Relaxed crystal structures

Al5As4P (I-4m2), relaxed in r2SCAN+rVV10:
{"group": "I-4m2", "cell": {"a": 3.885, "c": 29.219}, "sites": [["Al", "2a", 0, 0, 0], ["Al", "4e", 0, 0, 0.2965], ["Al", "4e", 0, 0, 0.4004], ["As", "4f", 0, 0.5, 0.0499], ["As", "4f", 0, 0.5, 0.6515], ["P", "2c", 0, 0.5, 0.25]]}

Al5As4P (I-4), relaxed in r2SCAN+rVV10:
{"group": "I-4", "cell": {"a": 8.892, "c": 5.624}, "sites": [["P", "2a", 0, 0, 0], ["As", "8g", 0.2017, 0.3998, 0], ["Al", "2c", 0, 0.5, 0.25], ["Al", "8g", 0.196, 0.9022, 0.2431]]}

Al5As4P (P21), relaxed in r2SCAN+rVV10:
{"group": "P2_1", "cell": {"a": 6.872, "b": 6.527, "c": 10.497, "beta": 109.12}, "sites": [["P", "2a", 0.2677, 0.374, 0.2002], ["As", "2a", 0.6672, 0.3738, -0.0003], ["As", "2a", 0.0648, 0.3733, 0.8027], ["As", "2a", 0.4672, 0.3735, 0.5992], ["As", "2a", 0.8663, 0.3731, 0.3982], ["Al", "2a", 0.2688, 0.0088, 0.2006], ["Al", "2a", 0.6669, 0.9969, -0.0053], ["Al", "2a", 0.0581, 0.9965, 0.8008], ["Al", "2a", 0.4719, 0.9969, 0.605], ["Al", "2a", 0.8677, 0.9972, 0.3989]]}

Al5As4P (I-4m2), relaxed in r2SCAN+rVV10:
{"group": "I-4m2", "cell": {"a": 3.979, "c": 28.104}, "sites": [["Al", "2a", 0, 0, 0], ["Al", "4e", 0, 0, 0.2027], ["Al", "4e", 0, 0, 0.3986], ["As", "4f", 0, 0.5, 0.0507], ["As", "4f", 0, 0.5, 0.6521], ["P", "2c", 0, 0.5, 0.25]]}

Al5As4P (C2), relaxed in r2SCAN+rVV10:
{"group": "C2", "cell": {"a": 12.575, "b": 5.625, "c": 12.577, "beta": 89.99}, "sites": [["As", "2a", 0, 0, 0], ["As", "2b", 0, 0.5003, 0.5], ["As", "4c", 0.3, 0.0003, 0.0996], ["P", "4c", 0.5995, 0.0003, 0.1997], ["As", "4c", 0.9002, -0.0004, 0.2987], ["As", "4c", 0.1998, -0.0003, 0.3979], ["Al", "4c", 0.6494, 0.2449, 0.0531], ["Al", "4c", 0.9527, 0.2557, 0.1508], ["Al", "4c", 0.2469, 0.2569, 0.2476], ["Al", "4c", 0.5505, 0.2443, 0.3467], ["Al", "4c", 0.8503, 0.248, 0.45]]}

AlAs (P63mc), no spin, relaxed in r2SCAN+rVV10:
{"group": "P6_3mc", "cell": {"a": 3.996, "c": 6.575}, "sites": [["Al", "2b", "1/3", "2/3", 0], ["As", "2b", "1/3", "2/3", 0.3742]]}
